Relaxed structures: amorphous B42Si40Al11Zn7 oxide

A learned potential made each cell by melting and quenching, and DFT then relaxed it at 0 K.

A cell of the glass, with its volume free (Al4B16O63Si15Zn3), relaxed in r2SCAN+rVV10:
101
Lattice="11.1917 0 0 0 11.1917 0 0 0 11.1917" pbc="T T T"
O 6.727 4.975 0.016
B 5.66 5.815 0.087
O 8.236 2.655 0.437
B 9.595 2.933 0.48
O 1.24 4.135 0.543
O 1.667 6.472 0.474
O 2.03 9.591 0.647
O 8.078 9.831 0.577
B 7.139 10.758 0.687
Si 9.395 8.94 0.79
O 4.702 5.665 1.071
O 9.877 4.126 1.157
O 10.674 9.86 1.248
O 4.993 1.398 1.289
O 1.769 1.446 1.354
Si 0.154 4.165 1.807
Si 0.949 9.506 1.859
O 6.776 11.125 1.996
B 4.296 6.424 2.114
Si 1.554 6.587 2.102
O 9.096 7.969 2.066
B 5.616 0.673 2.246
O 0.929 8 2.444
B 1.427 1.977 2.528
O 0.342 2.831 2.673
O 0.512 5.479 2.666
O 3.048 6.329 2.67
O 5.178 7.334 2.658
O 1.273 10.393 3.156
O 5.15 3.45 3.44
O 5.203 0.521 3.537
Si 8.709 7.967 3.615
O 2.137 1.797 3.684
O 7.126 8.626 3.784
Zn 4.019 2.027 3.984
O 8.579 6.419 4.067
Si 5.725 7.775 4.096
Zn 6.6 10.574 4.198
B 5.876 3.824 4.458
O 7.205 4.219 4.491
B 1.509 10.126 4.504
O 9.578 8.811 4.659
O 2.225 8.996 4.847
O 4.828 8.823 4.946
O 6.116 6.493 4.984
Si 7.548 5.686 5.064
Al 1.538 1.487 5.34
O 1.08 11.019 5.412
O 7.862 10.662 5.698
O 3.261 1.638 5.846
O 5.267 3.758 5.794
O 3.378 6.803 5.833
Si 3.405 8.394 5.763
O 6.855 1.568 5.889
O 0.395 2.639 5.928
Al 8.955 9.289 6.211
B 7.659 0.612 6.446
Zn 3.735 5.161 6.479
O 7.975 5.794 6.617
Si 6.008 2.662 6.785
O 7.979 8.132 7.025
B 3.647 1.494 7.148
O 3.39 9.123 7.225
Si 10.84 2.84 7.324
O 9.322 3.429 7.262
B 7.622 6.897 7.399
O 4.93 1.772 7.559
O 9.946 9.894 7.567
O 8.223 0.743 7.68
O 6.977 3.479 7.721
O 3.151 3.924 7.691
O 2.738 0.999 8.018
O 10.736 1.358 8.01
B 8.278 3.618 8.126
Si 9.653 0.217 8.293
O 0.512 3.819 8.288
O 5.122 8.123 8.427
B 3.964 8.87 8.445
O 6.925 6.622 8.554
Si 2.038 3.868 8.82
B 5.849 7.217 9.149
B 2.818 1.155 9.416
O 0.856 9.085 9.43
Al 10.353 9.263 9.393
O 8.406 3.882 9.457
O 3.449 9.377 9.606
O 2.188 2.519 9.802
O 2.178 5.158 9.796
O 9.729 10.87 9.781
O 4.06 0.952 10.038
O 1.762 0.292 10.089
Si 2.014 9.827 10.225
O 6.018 2.664 10.311
O 5.429 6.837 10.395
O 9.678 8.196 10.586
Si 7.316 3.575 10.658
O 6.46 0.084 10.817
Si 5.354 1.298 10.868
Al 1.037 1.756 11.014
O 10.552 2.157 11.124
B 1.703 5.261 11.055

A cell of the glass, with its volume free (Al4B16O62Si15Zn2), relaxed in r2SCAN+rVV10:
99
Lattice="11.0701 0 0 0 11.0701 0 0 0 11.0701" pbc="T T T"
B 2.85 5.782 0.156
B 4.19 0.423 0.267
O 4.221 5.652 0.272
Si 9.092 0.38 0.446
O 8.386 3.511 0.419
Si 7.726 7.248 0.364
O 2.933 8.867 0.464
O 4.39 1.724 0.57
O 10.425 1.149 0.851
O 2.003 5.056 0.917
Si 0.878 1.624 1.021
O 4.591 10.454 1.059
B 3.934 9.273 1.29
B 7.597 3.984 1.425
O 6.333 3.557 1.625
O 8.262 0.052 1.803
O 1.639 0.356 1.768
Al 4.844 2.791 1.887
O 8.201 7.157 1.891
O 0.933 2.862 2.07
Si 1.963 4.097 2.246
O 8.2 4.821 2.35
O 4.212 8.524 2.409
O 3.458 3.577 2.541
B 8.807 6.038 2.453
O 9.985 6.202 3.11
Si 2.093 10.983 3.255
Si 8.506 0.082 3.386
O 5.43 1.886 3.439
O 1.29 4.98 3.424
B 3.238 8.426 3.376
O 2.242 9.38 3.388
O 3.566 0.554 3.483
O 10.063 0.237 3.743
O 7.721 1.371 3.991
B 6.689 2.215 3.988
O 7.892 9.82 4.038
Si 10.912 5.265 4.097
B 4.32 1.37 4.23
O 5.08 5.933 4.344
O 3.187 7.445 4.31
O 1.199 0.46 4.481
O 10.054 3.956 4.486
O 6.908 3.419 4.564
B 10.93 0.574 4.754
B 3.846 6.318 4.751
O 7.814 7.678 4.933
B 8.128 9.01 5.087
Al 8.582 3.8 5.329
Al 6.041 4.843 5.255
O 0.111 6.112 5.432
O 4.219 1.743 5.486
O 7.751 5.425 5.496
O 3.229 5.567 5.729
B 8.14 6.698 5.824
O 10.514 0.966 5.974
O 0.428 8.337 6.144
B 0.741 7.041 6.218
O 8.611 9.473 6.291
O 8.517 3.045 6.826
O 5.509 4.297 6.773
Al 3.264 1.525 6.915
O 1.649 2.11 6.989
B 2.674 5.731 6.973
O 8.729 6.948 7.025
O 1.628 6.563 7.195
Si 0.259 1.382 7.368
Zn 0.766 9.549 7.431
O 3.459 10.961 7.494
Si 8.683 8.481 7.58
B 9.075 2.863 8.032
Si 4.583 4.096 8.03
O 3.249 5.044 8.021
O 0.559 0.07 8.247
O 10.333 2.349 8.204
O 4.032 2.548 8.21
O 7.332 8.643 8.427
O 9.956 8.789 8.533
Si 3.619 10.214 8.876
O 2.477 9.03 8.986
O 5.081 9.604 9.143
O 8.376 3.247 9.158
O 5.356 7.023 9.283
O 5.378 4.38 9.422
Si 6.123 8.448 9.461
Zn 2.987 2.205 9.764
O 3.512 0.22 10.123
Si 10.006 8.706 10.176
Si 5.456 5.733 10.286
O 2.331 6.67 10.312
B 8.323 2.698 10.392
Si 2.035 8.238 10.363
O 8.228 1.321 10.529
O 9.092 7.423 10.56
O 0.472 8.519 10.598
O 1.479 2.11 10.713
O 9.39 10.037 10.799
O 6.887 5.895 11.044
O 6.719 8.469 10.989

A cell of the glass, with its volume free (Al4B16O63Si15Zn3), relaxed in r2SCAN+rVV10:
101
Lattice="11.0068 0 0 0 11.0068 0 0 0 11.0068" pbc="T T T"
O 5.188 1.409 0.018
Si 10.321 10.621 0.145
O 1.138 3.027 0.181
Si 2.343 6.996 0.52
B 0.286 2.029 0.597
O 3.993 6.955 0.568
O 8.502 4.277 0.685
B 9.387 5.331 0.713
O 1.701 5.544 0.826
O 0.605 10.011 0.852
B 7.733 10.724 1.022
O 3.567 3.779 1.085
Si 1.937 4.017 1.201
O 9.077 10.484 1.157
B 4.903 1.563 1.359
O 1.857 7.972 1.678
O 3.965 0.785 1.942
O 10.981 1.897 1.934
O 9.64 5.984 1.871
O 5.388 2.678 2.044
B 4.673 3.819 1.992
O 6.992 0.062 2.081
Si 1.104 9.298 2.204
O 4.499 9.268 2.531
O 1.41 3.656 2.695
O 4.9 4.936 2.715
B 0.365 2.774 2.925
O 2.124 10.284 2.973
Si 3.695 10.616 3.01
O 5.776 7.416 3.219
O 10.909 8.925 3.178
O 7.439 5.401 3.281
Si 8.916 6.079 3.318
B 5.505 8.738 3.262
Si 5.926 5.855 3.572
O 8.719 7.632 3.709
Al 7.409 0.05 3.792
O 10.69 2.777 4.079
Si 9.654 8.877 4.204
O 6.189 9.609 4.164
O 8.839 10.235 4.305
O 7.33 1.66 4.407
O 9.866 5.308 4.357
O 4.21 10.988 4.501
Si 10.068 3.872 5.095
O 5.572 5.709 5.17
B 5.136 10.098 5.19
B 7.664 2.37 5.554
O 8.619 3.412 5.577
O 4.434 8.879 5.624
O 10.251 8.465 5.658
B 0.55 8.09 5.884
O 1.517 9.012 5.95
O 0.846 6.75 6.047
O 5.888 10.781 6.198
O 6.351 2.933 6.267
O 0.158 4.166 6.27
Zn 5.319 7.343 6.342
Al 5.672 4.544 6.533
O 10.353 1.198 6.598
O 7.955 1.343 6.664
Al 3.043 9.008 6.728
B 9.112 0.748 6.938
O 1.705 1.186 6.856
Al 5.803 1.358 6.937
O 3.985 1.726 7.043
Si 0.486 5.543 7.042
O 4.088 4.119 7.062
B 0.494 0.662 7.153
B 2.965 0.728 7.183
O 3.295 10.508 7.545
O 3.364 7.528 7.646
B 3.688 3.021 7.72
O 6.213 5.786 7.673
O 6.459 8.282 7.707
Zn 6.981 10.065 7.738
O 8.979 10.605 7.771
O 10.19 5.941 7.902
O 1.716 5.426 8.097
O 0.337 10.675 8.101
O 6.153 0.752 8.602
B 10.117 10.308 8.555
Si 2.692 6.534 8.731
Si 6.675 6.989 8.666
O 3.245 2.879 8.963
O 8.4 4.321 9.098
Si 9.247 5.71 9.155
O 8.198 6.939 9.155
O 3.932 5.779 9.53
O 9.937 9.813 9.789
O 5.806 7.167 10.038
O 1.975 7.365 9.966
Zn 4.388 3.758 10.095
Si 6.505 1 10.163
O 7.639 2.144 10.324
Si 7.597 3.762 10.422
B 4.64 6.63 10.425
O 6.101 4.297 10.54
O 10.026 5.762 10.58
O 10.719 1.149 10.728
O 7.169 10.652 10.748

A cell of the glass, with its volume free (Al4B16O63Si15Zn3), relaxed in r2SCAN+rVV10:
101
Lattice="11.2404 0 0 0 11.2404 0 0 0 11.2404" pbc="T T T"
O 7.615 6.341 0.039
O 8.549 1.051 0.121
O 3.348 4.734 0.162
B 8.891 6.375 0.423
O 6.816 3.369 0.522
O 0.694 5.598 0.496
Al 2.254 6.3 0.546
Al 10.203 0.557 0.606
O 9.556 7.57 0.625
O 9.594 5.228 0.686
O 10.242 10.099 0.765
O 3.603 9.438 0.919
B 10.841 5.491 1.262
B 3.506 4.162 1.486
Zn 8.215 1.999 1.837
O 4.469 3.282 1.786
O 2.705 7.218 1.927
Si 6.073 3.59 1.966
O 10.074 1.493 2.154
Si 2.922 8.78 2.202
O 2.594 4.624 2.342
O 6.11 5.175 2.28
O 10.849 5.629 2.647
O 0.967 3 2.682
O 1.566 9.432 2.822
O 6.856 2.589 2.924
O 8.323 6.57 2.988
O 0.986 0.448 3.186
Si 0.048 1.779 3.237
B 1.794 3.921 3.231
B 0.66 10.351 3.257
Si 6.824 6.103 3.394
O 5.837 7.407 3.475
O 3.94 8.937 3.555
Si 9.791 6.3 3.686
O 10.667 10.065 3.787
O 10.443 7.719 4.106
B 4.857 8.048 4.111
B 10.009 8.99 4.301
O 1.972 4.125 4.552
O 10.754 2.232 4.665
O 6.92 5.17 4.704
O 9.544 5.358 4.971
O 8.847 9.237 5.019
O 3.46 5.89 5.189
B 3.024 4.601 5.292
Zn 3.071 9.274 5.412
O 8.391 3.085 5.484
O 4.579 7.892 5.473
Si 8.193 4.681 5.636
O 5.926 10.634 5.573
Zn 7.67 11.103 5.688
Si 9.652 2.141 5.864
B 4.433 6.532 5.95
O 9.228 0.625 5.999
O 1.355 9.308 6.049
O 7.501 7.551 6.065
B 8.236 8.634 6.137
O 3.608 3.752 6.185
O 3.856 10.709 6.685
B 5.281 10.771 6.73
O 5.169 6.095 6.929
O 1.333 2.878 7.118
O 7.887 5.114 7.132
O 10.252 2.691 7.268
Al 6.844 6.492 7.329
O 8.302 9.417 7.288
B 3.071 0.355 7.448
Si 2.894 3.065 7.443
Si 1.079 9.788 7.543
O 3.57 1.603 7.69
O 10.78 10.087 7.844
B 0.204 2.755 7.894
O 5.873 10.974 7.942
O 1.85 11.217 7.861
Si 9.287 10.021 8.417
O 1.683 8.7 8.608
O 3.072 4.044 8.74
O 8.77 0.246 8.878
O 6.878 7.234 8.879
O 0.28 2.738 9.252
B 5.622 10.548 9.251
O 7.218 2.343 9.44
O 4.652 9.674 9.542
O 6.114 4.904 9.735
O 9.288 9.066 9.722
Si 7.73 0.877 9.941
B 1.519 8.213 9.858
Si 6.268 3.389 10.227
Si 3.334 3.486 10.223
Si 6.426 6.474 10.204
O 6.475 11.107 10.195
B 0.898 2.117 10.309
O 4.761 2.761 10.269
O 2.593 7.498 10.423
O 0.437 8.388 10.635
O 2.175 2.502 10.712
Al 4.157 8.541 10.758
O 5.18 7.166 10.94
O 0.29 1.153 10.991
Si 10.167 8.816 11.064

A cell of the glass, with its volume free (Al5B15O62Si15Zn2), relaxed in r2SCAN+rVV10:
99
Lattice="11.248 0 0 0 11.248 0 0 0 11.248" pbc="T T T"
O 9.48 0.891 0.183
O 1.574 4.24 0.164
O 11.059 8.031 0.31
Si 0.47 9.439 0.691
Si 10.151 6.786 0.835
B 5.792 8.698 0.805
O 2.02 9.44 0.986
O 4.735 7.942 1.101
O 6.553 3.232 1.221
B 9.726 1.51 1.355
Si 1.38 5.11 1.544
O 11.165 5.779 1.625
O 2.59 6.103 1.723
O 8.903 7.196 1.714
O 6.52 9.449 1.768
O 8.827 2.278 1.998
O 10.864 10.04 1.985
O 4.361 10.872 2.009
O 10.943 1.421 2.07
O 6.695 0.792 2.338
Al 3.803 7.173 2.344
Si 7.213 2.298 2.352
Al 2.849 10.148 2.357
Zn 8.293 8.692 2.48
Si 5.809 10.708 2.67
O 1.242 3.958 2.753
Si 0.151 0.017 2.924
O 1.715 0.028 3.054
O 3.086 8.578 3.284
Zn 10.716 2.958 3.394
O 4.887 6.46 3.485
O 8.473 9.95 3.739
O 7.094 3.008 3.779
B 1.794 3.861 4.021
O 5.774 10.347 4.213
O 10.574 0.143 4.314
O 9.56 3.89 4.431
O 2.866 4.575 4.379
B 3.376 8.836 4.651
O 1.068 2.997 4.825
Si 8.062 3.695 4.91
Si 9.341 10.484 4.928
Si 4.878 6.677 5.065
O 3.333 10.091 5.077
O 7.355 5.09 5.305
B 3.67 4.35 5.502
O 3.76 7.792 5.457
B 7.455 6.414 5.554
O 6.338 7.182 5.596
Al 4.89 10.719 5.694
O 8.678 7 5.754
O 10.036 9.303 5.836
O 8.459 0.134 5.947
O 5.875 1.109 5.921
O 4.494 5.34 5.918
O 3.615 3.163 6.113
O 7.943 2.719 6.21
B 0.846 3.284 6.205
Si 7.423 1.224 6.505
O 0.807 4.561 6.579
Si 9.637 7.947 6.593
O 3.676 0.538 6.943
Al 4.605 2.008 6.856
O 0.654 2.201 7.012
O 5.478 9.794 7.066
O 10.846 7.161 7.226
Al 0.026 5.567 7.744
O 8.68 8.533 7.927
B 3.009 11.132 7.946
B 4.679 9.35 8.035
O 7.35 1.013 8.126
O 5.398 2.39 8.318
O 3.457 9.924 8.402
Si 0.836 1.649 8.508
O 9.992 4.712 8.536
O 1.923 0.465 8.553
O 5.03 8.214 8.756
B 8.78 9.458 8.766
B 6.448 1.751 8.875
O 1.368 5.873 8.933
O 10.641 1.042 8.994
B 2.536 5.768 9.348
O 1.276 2.805 9.577
O 8.971 10.349 9.633
O 3.725 5.727 9.741
B 5.702 7.863 9.851
Si 9.548 4.585 10.066
B 5.081 5.484 10.085
O 5.932 6.514 10.094
Si 10.182 0.118 10.21
O 6.675 1.885 10.224
O 8.058 4.05 10.356
O 5.396 4.237 10.423
B 0.725 3.526 10.605
O 9.68 6.049 10.726
O 6.255 8.761 10.748
O 0.129 10.439 10.687
O 10.613 3.561 10.821
Si 6.693 3.366 10.873

A cell of the glass, with its volume free (Al4B16O63Si15Zn3), relaxed in r2SCAN+rVV10:
101
Lattice="10.9368 0 0 0 10.9368 0 0 0 10.9368" pbc="T T T"
B 8.764 1.259 0.185
B 2.29 3.109 0.305
O 4.546 7.361 0.302
O 10.772 8.931 0.436
Zn 7.641 6.485 0.737
Zn 1.343 10.286 0.903
O 3.182 0.052 1.087
O 8.01 2.326 1.095
Al 8.535 4.018 1.085
O 9.382 0.373 1.209
B 5.218 8.031 1.281
O 9.415 6.858 1.445
O 2.166 2.735 1.633
O 6.542 7.813 1.593
Si 9.973 8.336 1.677
O 7.206 4.884 1.786
B 6.946 1.806 1.967
O 4.633 8.963 2.062
O 9.919 4.169 2.201
O 8.612 9.157 2.325
O 7.106 0.504 2.389
O 5.949 2.555 2.402
Si 3.557 10.1 2.404
O 4.387 5.039 2.481
Si 8.598 10.821 2.522
O 2.077 9.455 2.686
Al 5.915 4.237 2.776
O 2.42 6.964 2.81
O 10.896 8.425 2.972
B 10.036 3.141 3.133
Si 1.847 2.955 3.181
Zn 9.842 5.924 3.228
Al 7.238 8.16 3.22
O 0.282 2.542 3.408
Si 3.188 5.634 3.363
O 2.075 4.488 3.648
Si 1.431 8.035 3.596
O 8.868 2.732 3.738
O 4.143 10.89 3.671
O 8.108 6.659 3.876
O 9.25 0.221 3.979
O 5.898 6.964 4.04
O 2.722 2.053 4.18
B 6.933 5.973 4.186
O 0.421 6.575 4.329
O 6.625 4.705 4.36
O 6.906 9.37 4.388
O 3.78 6.168 4.811
B 4.728 7.118 4.849
Si 3.59 0.889 4.883
Si 8.864 1.538 4.876
O 1.868 8.549 5.067
O 10.561 4.588 5.182
B 0.481 5.688 5.356
O 7.442 1.352 5.578
O 4.695 8.272 5.55
O 4.829 1.521 5.722
Si 6.164 8.999 5.766
O 2.667 0.006 5.859
O 9.958 2.06 5.969
Si 1.863 9.604 6.291
Si 6.154 0.964 6.491
Si 10.29 3.562 6.453
O 1.214 5.826 6.498
O 6.983 7.801 6.536
O 0.318 10.034 6.57
O 5.969 10.302 6.656
B 8.304 7.833 6.862
O 8.981 6.625 6.984
O 8.885 9.06 6.977
O 9.024 4.214 7.214
O 0.667 3.673 7.4
B 8.443 5.43 7.409
B 1.309 4.897 7.524
O 2.403 8.976 7.68
Si 10.134 9.796 7.7
O 6.369 1.49 7.982
O 7.292 5.423 8.144
O 9.801 0.322 8.375
O 2.017 5.23 8.613
O 10.523 8.816 8.928
B 2.54 9.502 8.957
O 3.336 10.539 9.202
B 10.33 0.725 9.589
Si 6.503 1.623 9.594
Si 7.14 4.743 9.594
O 6.601 3.265 9.73
B 2.641 5.04 9.799
O 3.929 5.517 9.863
O 1.763 8.95 10.007
B 0.358 9.278 9.987
O 0.373 10.835 10.133
O 7.728 0.777 10.26
O 9.848 1.792 10.319
O 2.608 2.203 10.313
O 6.184 5.894 10.345
Al 3.601 0.787 10.429
O 5.242 1.196 10.441
O 8.521 4.859 10.465
B 4.847 6.245 10.498
O 2.099 4.439 10.902
